Relaxed structures from a DFT study of atomic N adsorbed on bare Si0.5Ge0.5(100), with buckled dimers (p(2×2))

They can include metastable forms and reference structures, such as a clean host or a free molecule. Learned potentials proposed many of the starting structures, and made any amorphous part.

A slab (Ge28H16NSi28, net moment 1 μB), relaxed in r2SCAN+rVV10 with the first 32 atoms held:
73
Lattice="11.0667 0 0 0 11.0667 0 0 0 27" pbc="T T F"
H 3.598 0.842 5.015
H 9.121 0.841 5.006
H 4.704 1.916 5.021
H 10.257 1.954 5.036
H 0.807 3.582 5.037
H 6.372 3.599 5.017
H 1.93 4.685 5.029
H 7.483 4.721 5.046
H 9.133 6.326 5.044
H 3.584 6.371 5
H 4.724 7.489 5.036
H 10.237 7.505 5.044
H 0.831 9.102 5.049
H 6.342 9.119 5.042
H 1.928 10.234 5.017
H 7.467 10.225 5.018
Ge 2.767 0 5.959
Ge 8.3 0 5.959
Si 0 2.767 5.959
Ge 5.533 2.767 5.959
Ge 2.767 5.533 5.959
Si 8.3 5.533 5.959
Si 0 8.3 5.959
Si 5.533 8.3 5.959
Si 1.383 1.383 7.343
Ge 6.917 1.383 7.343
Si 4.15 4.15 7.343
Ge 9.683 4.15 7.343
Si 1.383 6.917 7.343
Si 6.917 6.917 7.343
Ge 4.15 9.683 7.343
Ge 9.683 9.683 7.343
Si 2.681 2.863 8.622
Si 0.044 5.527 8.696
Ge 5.56 5.509 8.722
Si 8.225 8.324 8.702
Si 5.523 11.063 8.736
Ge 0.025 0.019 8.776
Ge 8.354 2.706 8.785
Ge 2.781 8.259 8.76
Ge 4.116 1.53 9.906
Ge 9.662 6.919 9.969
Si 1.317 4.113 10.121
Si 6.995 4.157 10.057
Si 1.489 9.731 10.093
Si 9.705 1.335 10.238
Ge 4.172 6.852 10.235
Ge 6.838 9.642 10.219
Si 2.751 0.226 11.309
Ge 5.605 2.785 11.394
Si 8.371 5.502 11.371
Ge 0.037 8.345 11.372
Si 11.055 2.741 11.572
Ge 2.754 5.378 11.591
Si 5.62 8.1 11.695
Ge 8.307 11.007 11.658
N 4.023 10.737 12.308
Si 1.456 1.427 12.873
Ge 9.51 3.995 12.932
Si 7.108 6.748 12.879
Ge 1.249 6.806 12.884
Ge 6.845 1.407 12.98
Si 9.627 9.456 12.962
Ge 4.074 3.913 13.066
Si 4.359 9.325 13.278
Si 0.596 10.42 13.498
Si 6.208 4.724 13.641
Si 4.726 0.514 13.701
Si 10.206 6.112 13.662
Ge 2.182 8.717 14.055
Ge 7.801 3.108 14.546
Ge 8.657 7.782 14.515
Ge 3.068 2.181 14.611
